Relaxed crystal structures

NdPdBi (F-43m), relaxed in r2SCAN+rVV10:
{"group": "F-43m", "cell": {"a": 6.785}, "sites": [["Nd", "4a", 0, 0, 0], ["Pd", "4c", 0.25, 0.25, 0.25], ["Bi", "4b", 0.5, 0.5, 0.5]]}

TiPdSn (F-43m), relaxed in r2SCAN+rVV10:
{"group": "F-43m", "cell": {"a": 6.149}, "sites": [["Ti", "4a", 0, 0, 0], ["Pd", "4c", 0.25, 0.25, 0.25], ["Sn", "4b", 0.5, 0.5, 0.5]]}

TiPtGe (F-43m), relaxed in r2SCAN+rVV10:
{"group": "F-43m", "cell": {"a": 5.93}, "sites": [["Ti", "4a", 0, 0, 0], ["Pt", "4c", 0.25, 0.25, 0.25], ["Ge", "4b", 0.5, 0.5, 0.5]]}
